Relaxed structures from a DFT study of an O vacancy near the interface of amorphous HfO2 on amorphous Al2O3

They can include metastable forms and reference structures, such as a clean host or a free molecule. Learned potentials proposed many of the starting structures, and made any amorphous part.

A reaction's end (Al52H2Hf40O157, charge +2), relaxed in r2SCAN:
251
Lattice="11 0 0 0 11 0 0 0 23.3476" pbc="T T T"
Al 3.333 7.168 0.01
O 0.764 4.51 0.141
Hf 0.063 6.544 0.275
Hf 1.225 9.492 0.286
Hf 4.7 2.263 0.43
O 9.678 3.08 0.494
O 3.78 5.453 0.524
O 2.459 0.151 0.552
O 7.092 7.239 0.648
Hf 8.181 1.838 0.792
Hf 4.495 9.999 1.021
Hf 8.037 8.935 1.057
O 1.799 7.627 1.152
O 10.008 8.189 1.151
O 4.417 7.84 1.347
O 8.605 10.978 1.482
O 7.483 4.952 1.561
O 0.978 1.9 1.664
Hf 5.375 5.797 1.816
O 6.311 9.835 1.795
O 5.067 3.73 1.943
O 4.411 1.112 2.024
O 10.176 5.582 1.998
Hf 0.053 3.72 2.114
O 0.86 9.915 2.287
O 7.066 1.768 2.606
Hf 2.325 0.701 2.758
O 3.442 9.896 2.791
O 1.689 4.375 2.905
Hf 2.857 7.954 3.05
Hf 10.604 8.486 3.121
O 8.407 9.045 3.154
Hf 8.458 5.25 3.276
O 3.89 6.261 3.309
Hf 7.399 10.905 3.344
O 9.55 3.457 3.528
O 6.591 6.419 3.488
Hf 5.279 2.566 3.625
O 1.086 7.298 3.563
O 3.443 1.836 4.124
O 9.369 6.979 4.127
O 7.113 3.996 4.367
O 8.948 0.583 4.501
O 1.247 0.832 4.456
Hf 2.633 4.994 4.486
O 4.538 4.162 4.564
Hf 7.405 7.924 4.686
O 6.302 9.751 4.669
O 10.7 9.218 4.971
Hf 8.377 2.535 5.066
O 6.445 1.563 5.158
O 3.078 8.312 5.182
Hf 10.736 0.14 5.5
O 1.822 3.456 5.516
Hf 5.721 5.515 5.583
O 1.206 6.033 5.724
O 7.727 6.121 5.813
O 5.671 7.565 5.775
O 4.161 0.267 6.027
Hf 10.327 7.182 6.034
Hf 4.673 9.328 5.962
Hf 2.608 1.628 6.108
O 9.97 5.074 6.131
O 10.264 2.124 6.208
O 8.528 8.631 6.181
O 3.773 5.766 6.327
O 1.399 0.033 6.864
Hf 0.587 4.156 6.935
Hf 2.513 7.201 6.893
O 4.339 2.819 7.007
O 8.057 3.163 6.95
Hf 5.63 1.26 7.167
O 0.741 8.236 7.203
O 9.865 10.646 7.418
O 6.217 5.021 7.506
Hf 8.353 5.112 7.515
O 7.69 0.81 7.566
Hf 7.91 9.83 7.592
O 5.849 10.051 7.605
O 1.563 2.48 7.818
O 3.627 8.686 7.806
O 9.494 6.933 7.867
Hf 9.396 1.82 8.103
O 1.531 5.596 8.15
O 10.07 3.842 8.422
Hf 0.59 9.928 8.356
O 3.834 0.757 8.59
Hf 4.914 4.03 8.693
O 5.989 2.336 8.939
O 10.976 0.82 9.379
O 8.393 9.245 9.39
Hf 4.255 9.918 9.374
Hf 2.211 1.644 9.556
O 3.155 3.508 9.593
O 8.325 5.477 9.564
O 4.174 5.85 9.567
O 2.095 10.328 9.723
Hf 2.143 5.293 9.938
Hf 9.394 7.343 9.862
O 0.059 8.607 9.912
O 8.871 2.213 10.036
O 5.736 8.397 10.057
O 5.881 10.911 10.312
O 0.793 3.918 10.517
Hf 9.589 4.103 10.523
O 2.29 7.164 10.653
O 5.632 3.915 10.822
Hf 5.663 1.833 10.894
O 10.444 6.08 11.041
Hf 4.46 7.222 10.998
Hf 7.242 9.611 11.076
O 3.758 1.491 11.193
O 3.65 9.124 11.247
Hf 10.191 0.94 11.318
Hf 1.527 9.004 11.388
O 1.321 1.532 11.541
O 8.279 7.822 11.479
O 8.227 0.29 11.777
O 10.247 2.811 12.138
O 8.261 4.441 12.076
Al 6.538 4.688 12.067
O 10.959 10.186 12.083
Al 0.952 3.306 12.181
O 6.02 6.42 12.174
H 3.31 6.048 12.485
Al 2.762 1.26 12.686
O 6.478 2.061 12.742
Al 10.676 6.324 12.778
Al 7.443 7.318 12.995
O 0.933 7.604 12.98
O 6.8 9.086 12.999
O 0.771 4.931 13.101
O 2.123 10.47 13.195
O 2.298 2.978 13.33
Al 8.114 1.31 13.371
O 4.247 0.659 13.625
H 4.899 5.799 13.633
O 9.018 6.35 13.587
O 9.839 0.768 13.663
Al 2.384 6.807 13.669
O 6.584 4.505 13.878
Al 0.334 10.691 13.872
Al 8.384 4.526 13.996
O 3.497 8.182 14.028
Al 5.635 1.509 14.224
O 8.637 2.796 14.319
Al 3.574 10.051 14.255
O 4.566 5.795 14.549
O 7.024 0.434 14.558
Al 1.585 4.125 14.678
Al 6.844 9.666 14.685
O 6.733 7.333 14.762
O 0.903 1.227 14.852
Al 10.253 2.138 14.9
O 2.068 5.859 15.132
Al 4.883 7.594 15.071
O 10.842 9.655 15.218
O 10.865 3.852 15.287
Al 5.538 4.47 15.271
O 5.16 9.484 15.28
O 5.274 2.702 15.499
O 8.249 9.159 15.628
O 8.421 5.188 15.799
O 3.114 10.847 15.781
Al 8.231 7.279 15.886
Al 2.205 1.365 16.038
O 2.432 3.213 15.99
O 10.013 7.061 16.184
O 9.706 1.219 16.322
Al 10.28 5.187 16.434
Al 9.339 10.414 16.368
Al 0.072 8.451 16.506
O 4.292 7.261 16.689
Al 2.337 6.268 16.882
O 5.897 4.875 16.955
Al 4.327 10.295 17.043
O 1.641 7.924 17.165
Al 5.572 2.314 17.282
O 7.294 2.843 17.418
Al 7.697 4.678 17.389
O 0.762 5.497 17.355
O 5.391 0.632 17.498
O 7.382 7.116 17.479
Al 8.59 1.666 17.583
O 10.36 9.674 17.64
O 8.047 10.997 17.602
O 2.534 1.549 17.743
Al 2.564 3.382 17.798
Al 5.632 7.562 17.818
O 9.597 4.388 17.928
O 3.229 5.146 17.952
O 5.51 9.272 17.976
O 2.945 10.072 18.204
O 4.447 3.127 18.451
Al 4.939 4.939 18.519
Al 6.8 10.313 18.626
Al 2.116 8.659 18.71
O 1.173 3.529 18.938
Al 0.19 5.046 19.035
O 7.653 5.133 19.126
O 9.196 2.056 19.164
O 5.345 6.561 19.196
Al 10.699 10.366 19.24
Al 2.691 0.509 19.263
Al 8.027 7 19.282
O 7.613 8.89 19.447
O 0.86 0.633 19.53
O 9.746 6.918 19.513
Al 8.843 3.839 19.619
O 0.698 8.997 19.708
O 3.09 7.914 19.938
O 1.139 6.266 19.961
O 6.716 0.441 20.091
Al 0.989 2.299 20.194
O 2.745 1.99 20.3
O 5.369 4.426 20.301
Al 3.978 3.198 20.425
O 9.457 10.764 20.395
Al 8.285 1.267 20.534
O 10.296 4.253 20.546
Al 0.024 7.56 20.481
O 3.796 10.649 20.529
Al 2.712 6.309 20.785
O 7.858 3.032 20.876
Al 5.758 6.104 20.998
O 7.29 7.02 21.013
O 2.993 4.531 21.131
Al 4.008 8.893 21.134
Al 7.267 8.768 21.165
Al 5.302 0.301 21.264
O 5.076 2.234 21.445
O 5.682 9.392 21.526
Al 6.4 3.489 21.652
O 4.348 6.972 21.724
O 0.485 2.417 21.906
Al 9.569 10.625 22.139
O 0.104 8.107 22.195
O 8.496 1.003 22.315
Al 10.401 3.882 22.342
O 6.422 5.105 22.411
O 1.955 6.352 22.432
O 8.399 9.312 22.429
O 9.469 5.564 22.718
O 3.146 8.98 22.767
Al 2.518 4.565 22.906
O 0.12 10.97 22.861
O 5.176 0.37 23.051
O 2.835 2.794 23.236
Al 1.361 1.539 23.269
O 6.627 2.722 23.305
Al 7.799 5.744 23.317

A reaction's end (Al52H2Hf40O157, charge +2), relaxed in r2SCAN:
251
Lattice="11 0 0 0 11 0 0 0 23.3476" pbc="T T T"
Al 3.335 7.141 0.016
O 0.756 4.481 0.135
Hf 0.069 6.516 0.254
Hf 1.218 9.455 0.29
Hf 4.692 2.242 0.437
O 9.669 3.066 0.496
O 3.778 5.425 0.537
O 2.452 0.122 0.563
O 7.109 7.236 0.635
Hf 8.166 1.83 0.799
Hf 4.502 9.98 1.022
Hf 8.066 8.916 1.061
O 1.802 7.595 1.17
O 10.043 8.178 1.151
O 4.419 7.809 1.357
O 8.595 10.973 1.486
O 7.487 4.95 1.559
O 0.957 1.869 1.66
Hf 5.387 5.768 1.804
O 6.322 9.801 1.785
O 4.417 1.078 2.024
O 5.068 3.709 1.965
O 10.188 5.572 2.007
Hf 0.032 3.689 2.095
O 0.889 9.861 2.31
O 7.065 1.76 2.642
Hf 2.311 0.66 2.74
O 3.466 9.869 2.814
O 1.694 4.338 2.869
Hf 2.887 7.927 3.053
Hf 10.648 8.395 3.127
O 8.441 9.027 3.152
Hf 8.466 5.245 3.28
O 3.922 6.241 3.337
Hf 7.397 10.88 3.325
O 9.538 3.443 3.524
O 6.612 6.423 3.483
O 1.142 7.203 3.592
Hf 5.259 2.563 3.659
O 3.407 1.828 4.091
O 9.404 6.962 4.139
O 1.211 0.796 4.429
O 7.095 3.992 4.361
Hf 2.575 4.986 4.433
O 8.914 0.54 4.524
O 4.505 4.183 4.581
Hf 7.445 7.931 4.691
O 6.309 9.734 4.656
O 10.738 9.158 4.974
Hf 8.366 2.506 5.061
O 6.415 1.582 5.215
O 3.12 8.21 5.223
Hf 10.713 0.097 5.505
O 1.782 3.461 5.496
Hf 5.786 5.529 5.508
O 1.297 6.02 5.795
O 7.78 6.098 5.773
O 5.697 7.545 5.776
O 4.124 0.238 6.03
Hf 2.547 1.585 6.036
Hf 4.682 9.324 5.963
Hf 10.36 7.198 6.074
O 10.253 2.072 6.186
O 10.038 5.108 6.172
O 8.54 8.639 6.195
O 3.882 5.61 6.635
O 1.374 0.005 6.846
O 4.22 2.743 6.805
O 8.111 3.168 6.93
Hf 0.644 4.181 6.995
Hf 2.557 7.184 6.98
Hf 5.593 1.266 7.225
O 0.804 8.209 7.255
O 6.278 4.979 7.426
O 9.855 10.645 7.431
Hf 8.388 5.108 7.527
Hf 7.912 9.852 7.61
O 5.854 10.076 7.578
O 7.649 0.844 7.678
O 1.594 2.473 7.808
O 3.67 8.701 7.815
O 9.509 6.961 7.882
Hf 9.402 1.829 8.104
Hf 4.567 4.202 8.156
O 1.641 5.552 8.245
O 10.096 3.845 8.432
Hf 0.604 9.937 8.4
O 3.904 0.813 8.62
O 5.82 2.655 8.864
O 10.983 0.829 9.374
O 8.392 9.242 9.387
Hf 4.266 9.952 9.393
Hf 2.2 1.679 9.587
O 3.222 3.534 9.596
O 8.361 5.494 9.569
O 4.282 5.77 9.706
O 2.126 10.37 9.703
Hf 9.438 7.353 9.896
O 0.079 8.626 9.941
O 8.855 2.231 10.022
O 5.745 8.465 10.037
Hf 2.181 5.308 10.094
O 5.926 0.004 10.274
O 0.848 3.846 10.511
O 2.392 7.277 10.48
Hf 9.577 4.097 10.552
H 4.855 4.598 10.706
Hf 5.562 1.928 10.757
O 10.532 6.065 11.036
Hf 4.512 7.3 11.045
Hf 7.256 9.652 11.086
O 3.716 1.467 11.183
Hf 10.2 0.905 11.321
O 5.352 3.986 11.298
O 3.69 9.201 11.278
O 8.377 7.906 11.513
Hf 1.574 8.98 11.465
O 1.308 1.487 11.557
O 8.267 0.281 11.76
O 10.228 2.783 12.116
O 8.225 4.451 12.077
O 6.13 6.535 12.124
O 10.972 10.156 12.102
Al 0.945 3.245 12.193
Al 6.529 4.812 12.26
H 3.262 5.925 12.259
O 6.465 2.055 12.619
Al 2.759 1.226 12.704
Al 10.789 6.303 12.796
O 1.144 7.494 12.937
Al 7.522 7.374 13.013
O 6.827 9.131 13.006
O 0.757 4.834 13.09
O 2.124 10.453 13.207
Al 8.104 1.349 13.322
O 2.286 2.921 13.346
O 4.25 0.652 13.614
O 9.107 6.344 13.573
O 9.831 0.772 13.651
Al 2.702 6.639 13.729
O 3.612 8.193 13.913
Al 0.328 10.695 13.886
O 6.63 4.601 13.992
Al 8.423 4.558 14.045
Al 5.62 1.578 14.144
Al 3.608 10.036 14.247
O 8.635 2.812 14.291
O 7.008 0.505 14.52
O 4.371 5.855 14.485
Al 1.545 4.093 14.688
Al 6.834 9.743 14.684
O 6.781 7.317 14.751
O 0.876 1.217 14.874
Al 10.227 2.132 14.906
Al 4.931 7.526 15.015
O 1.95 5.842 15.139
Al 5.36 4.598 15.189
O 10.827 9.649 15.213
O 10.832 3.841 15.309
O 5.176 9.501 15.29
O 5.207 2.785 15.396
O 8.231 9.193 15.62
O 8.453 5.212 15.826
O 3.08 10.81 15.765
Al 8.225 7.314 15.915
Al 2.199 1.342 16.04
O 2.405 3.199 15.997
O 9.999 7.087 16.218
O 9.658 1.216 16.314
Al 9.334 10.417 16.367
Al 10.261 5.194 16.457
Al 0.076 8.46 16.505
O 4.318 7.336 16.67
O 5.854 4.891 16.907
Al 2.282 6.253 16.868
Al 4.347 10.293 17.004
Al 5.519 2.37 17.169
O 1.637 7.921 17.165
Al 7.645 4.66 17.345
O 5.325 0.698 17.366
O 7.256 2.847 17.358
O 0.733 5.498 17.386
O 7.368 7.157 17.494
Al 8.528 1.657 17.565
O 10.363 9.689 17.637
O 8.031 10.977 17.615
O 2.503 1.54 17.747
Al 2.549 3.378 17.794
Al 5.619 7.605 17.818
O 9.595 4.368 17.948
O 3.206 5.167 17.937
O 5.529 9.32 18.023
O 2.967 10.062 18.2
O 4.423 3.147 18.424
Al 4.921 4.963 18.481
Al 2.126 8.656 18.702
Al 6.863 10.26 18.686
O 1.178 3.526 18.96
Al 0.165 5.026 19.049
O 9.134 2.051 19.144
O 7.622 5.121 19.087
Al 2.702 0.496 19.25
O 5.335 6.575 19.192
Al 10.702 10.365 19.239
Al 8.018 6.971 19.279
O 0.87 0.617 19.548
O 9.735 6.882 19.528
O 7.652 8.859 19.499
Al 8.821 3.833 19.596
O 0.69 8.981 19.695
O 1.123 6.237 19.987
O 3.071 7.9 19.952
O 6.713 0.426 20.102
Al 1.011 2.281 20.197
O 2.763 1.972 20.298
O 5.37 4.421 20.286
Al 3.99 3.19 20.395
O 9.46 10.778 20.395
Al 8.273 1.273 20.536
O 10.271 4.226 20.548
Al 0.02 7.547 20.469
O 3.791 10.628 20.543
Al 2.701 6.289 20.787
O 7.856 3.04 20.894
Al 5.739 6.087 20.989
O 7.287 6.975 21.03
O 2.999 4.511 21.137
Al 4.002 8.876 21.139
Al 7.267 8.722 21.204
Al 5.295 0.287 21.263
O 5.073 2.226 21.446
O 5.683 9.365 21.541
Al 6.386 3.482 21.655
O 4.338 6.955 21.731
O 0.483 2.393 21.905
Al 9.568 10.627 22.134
O 0.117 8.084 22.192
O 8.488 0.998 22.323
Al 10.389 3.855 22.328
O 6.385 5.091 22.433
O 1.956 6.324 22.446
O 8.418 9.298 22.435
O 9.464 5.545 22.721
O 3.143 8.957 22.783
Al 2.518 4.536 22.905
O 0.117 10.947 22.876
O 5.171 0.355 23.052
Al 1.352 1.51 23.267
O 6.616 2.711 23.316
O 2.825 2.767 23.25
Al 7.79 5.735 23.298

A reaction's end (Al52H2Hf40O157, charge +2), relaxed in r2SCAN:
251
Lattice="11 0 0 0 11 0 0 0 23.3476" pbc="T T T"
Al 3.313 7.138 0.05
O 0.75 4.481 0.154
Hf 0.056 6.516 0.26
Hf 1.196 9.457 0.328
Hf 4.687 2.229 0.437
O 9.667 3.056 0.514
O 2.436 0.117 0.587
O 3.762 5.423 0.552
O 7.099 7.225 0.643
Hf 8.167 1.815 0.804
Hf 4.487 9.964 1.049
Hf 8.055 8.91 1.068
O 1.76 7.586 1.221
O 10.037 8.188 1.151
O 4.404 7.804 1.383
O 8.59 10.952 1.484
O 7.483 4.947 1.594
O 0.964 1.878 1.688
Hf 5.377 5.761 1.823
O 6.313 9.794 1.803
O 4.413 1.071 2.035
O 5.064 3.694 1.955
O 10.186 5.585 2.027
Hf 0.043 3.704 2.119
O 0.861 9.876 2.34
O 7.076 1.734 2.638
Hf 2.321 0.665 2.769
O 3.445 9.859 2.833
O 1.679 4.337 2.951
Hf 2.886 7.914 3.14
Hf 10.64 8.381 3.127
O 8.443 9.006 3.162
Hf 8.466 5.238 3.327
O 3.912 6.213 3.338
Hf 7.393 10.855 3.349
O 9.545 3.441 3.545
O 6.593 6.407 3.511
Hf 5.287 2.545 3.642
O 1.129 7.211 3.703
O 3.442 1.812 4.128
O 9.431 6.959 4.165
O 7.086 3.936 4.353
O 8.957 0.508 4.499
O 1.26 0.779 4.476
Hf 2.631 4.961 4.498
O 4.54 4.157 4.57
Hf 7.479 7.899 4.72
O 6.311 9.681 4.666
Hf 8.386 2.468 5.048
O 10.76 9.14 4.995
O 6.447 1.514 5.178
O 3.198 8.143 5.253
Hf 10.74 0.078 5.506
Hf 5.816 5.482 5.53
O 1.818 3.441 5.551
O 7.827 5.994 5.699
O 1.42 5.998 5.919
O 5.769 7.499 5.873
Hf 4.697 9.261 5.987
O 4.151 0.196 6.059
Hf 2.606 1.585 6.084
Hf 10.552 7.194 6.056
O 10.274 2.029 6.177
O 10.138 5.112 6.159
O 8.552 8.616 6.215
O 3.934 5.502 6.62
O 4.293 2.747 6.872
O 8.153 3.173 6.903
O 1.429 10.999 6.885
Hf 0.708 4.194 7.059
Hf 5.636 1.207 7.19
Hf 2.702 7.008 7.231
O 0.948 8.191 7.282
O 9.928 10.587 7.436
O 6.367 5.022 7.484
Hf 8.479 5.115 7.483
O 7.725 0.803 7.571
Hf 7.963 9.813 7.627
O 5.895 10.053 7.639
O 9.609 6.979 7.85
O 3.704 8.695 7.844
O 1.618 2.462 7.856
Hf 9.443 1.8 8.07
Hf 4.759 4.154 8.299
O 10.118 3.826 8.415
O 1.529 5.601 8.403
Hf 0.691 9.906 8.38
O 3.906 0.783 8.666
O 5.925 2.5 8.796
O 3.959 6.079 9.248
O 10.998 0.796 9.38
O 8.515 9.267 9.421
Hf 4.301 9.905 9.407
O 8.425 5.524 9.54
Hf 2.179 1.624 9.625
O 3.269 3.534 9.61
O 2.144 10.408 9.782
Hf 9.502 7.318 9.879
O 8.872 2.202 9.983
O 0.279 8.482 9.983
O 5.834 8.486 10.049
Hf 2.231 5.113 10.204
O 5.848 10.997 10.424
O 0.887 3.671 10.503
Hf 9.584 4.068 10.516
Hf 5.516 2.027 10.741
O 5.617 4.127 10.758
Hf 4.721 7.026 10.854
O 3.459 8.64 10.945
O 10.607 5.981 10.986
Hf 7.287 9.655 11.083
O 3.657 1.571 11.232
Hf 10.158 0.904 11.293
O 8.463 7.899 11.508
O 1.249 1.408 11.619
Hf 1.468 9.041 11.568
O 8.245 0.313 11.764
O 3.117 6.048 11.845
O 8.294 4.438 12.042
O 6.257 6.49 12.048
O 10.175 2.755 12.099
Al 6.574 4.724 12.069
O 10.891 10.144 12.14
Al 0.88 3.168 12.231
O 6.434 2.119 12.592
Al 2.719 1.209 12.727
H 4.555 3.805 12.822
Al 10.77 6.251 12.757
O 1.097 7.477 12.834
Al 7.566 7.348 12.994
O 6.869 9.107 12.989
H 3.905 3.592 13.117
O 0.711 4.78 13.073
O 2.103 10.435 13.198
Al 8.081 1.378 13.306
O 2.186 2.859 13.404
O 4.219 0.639 13.611
O 9.118 6.32 13.554
Al 2.757 6.612 13.586
O 9.795 0.786 13.669
O 6.614 4.605 13.861
O 3.56 8.219 13.899
Al 0.263 10.717 13.922
Al 8.393 4.565 14.009
Al 5.586 1.598 14.11
O 8.603 2.826 14.29
Al 3.588 10.026 14.276
O 4.381 5.896 14.383
O 6.97 0.516 14.47
Al 1.497 4.103 14.702
O 6.773 7.304 14.726
Al 6.821 9.754 14.653
O 0.828 1.193 14.918
Al 10.181 2.136 14.931
Al 4.908 7.55 14.976
Al 5.372 4.625 15.094
O 1.968 5.852 15.051
O 10.79 9.631 15.214
O 10.797 3.84 15.318
O 5.165 9.499 15.262
O 5.198 2.813 15.357
O 8.194 9.204 15.622
O 8.418 5.211 15.807
O 3.048 10.809 15.772
Al 8.185 7.328 15.917
O 2.373 3.198 15.996
Al 2.166 1.343 16.059
O 9.957 7.094 16.225
O 9.607 1.214 16.323
Al 9.292 10.416 16.385
Al 10.225 5.204 16.452
Al 0.046 8.458 16.516
O 4.296 7.335 16.633
Al 2.281 6.268 16.805
O 5.824 4.9 16.852
Al 4.318 10.315 17.017
Al 5.488 2.4 17.131
O 1.618 7.927 17.155
O 5.288 0.727 17.319
O 7.226 2.856 17.342
Al 7.605 4.662 17.321
O 0.727 5.505 17.34
O 7.332 7.167 17.49
Al 8.476 1.653 17.572
O 10.339 9.698 17.641
O 7.99 10.972 17.623
O 2.486 1.546 17.757
Al 2.537 3.39 17.789
Al 5.582 7.611 17.803
O 3.187 5.179 17.894
O 9.593 4.384 17.95
O 5.503 9.331 18.016
O 2.943 10.067 18.211
O 4.405 3.164 18.408
Al 4.896 4.972 18.45
Al 2.106 8.65 18.704
Al 6.846 10.243 18.707
O 1.171 3.54 18.955
Al 0.156 5.034 19.025
O 9.101 2.054 19.138
O 7.597 5.117 19.062
O 5.303 6.575 19.175
Al 10.688 10.373 19.245
Al 2.678 0.501 19.265
Al 7.991 6.965 19.273
O 9.711 6.879 19.524
O 7.636 8.851 19.505
O 0.848 0.631 19.56
Al 8.808 3.84 19.592
O 0.667 8.98 19.69
O 1.106 6.239 19.982
O 3.048 7.906 19.963
O 6.69 0.424 20.105
Al 0.996 2.303 20.206
O 2.75 1.985 20.299
O 5.355 4.422 20.285
Al 3.978 3.2 20.401
O 9.441 10.778 20.396
Al 8.254 1.275 20.541
O 10.266 4.212 20.548
Al 10.996 7.545 20.47
O 3.763 10.629 20.559
Al 2.678 6.296 20.801
O 7.844 3.045 20.895
Al 5.712 6.081 20.994
O 7.258 6.964 21.015
O 2.982 4.517 21.145
Al 7.247 8.707 21.211
Al 3.975 8.873 21.159
Al 5.275 0.279 21.272
O 5.058 2.227 21.454
O 5.663 9.359 21.534
Al 6.377 3.48 21.664
O 4.317 6.954 21.74
O 0.479 2.393 21.921
Al 9.554 10.617 22.137
O 0.094 8.075 22.192
O 8.477 0.992 22.322
Al 10.376 3.85 22.342
O 6.372 5.087 22.444
O 8.398 9.289 22.437
O 1.94 6.329 22.463
O 9.448 5.53 22.734
O 3.121 8.946 22.811
Al 2.509 4.534 22.918
O 0.101 10.94 22.887
O 5.15 0.337 23.06
Al 1.342 1.51 23.289
O 6.613 2.698 23.319
O 2.819 2.764 23.259
Al 7.778 5.713 23.329
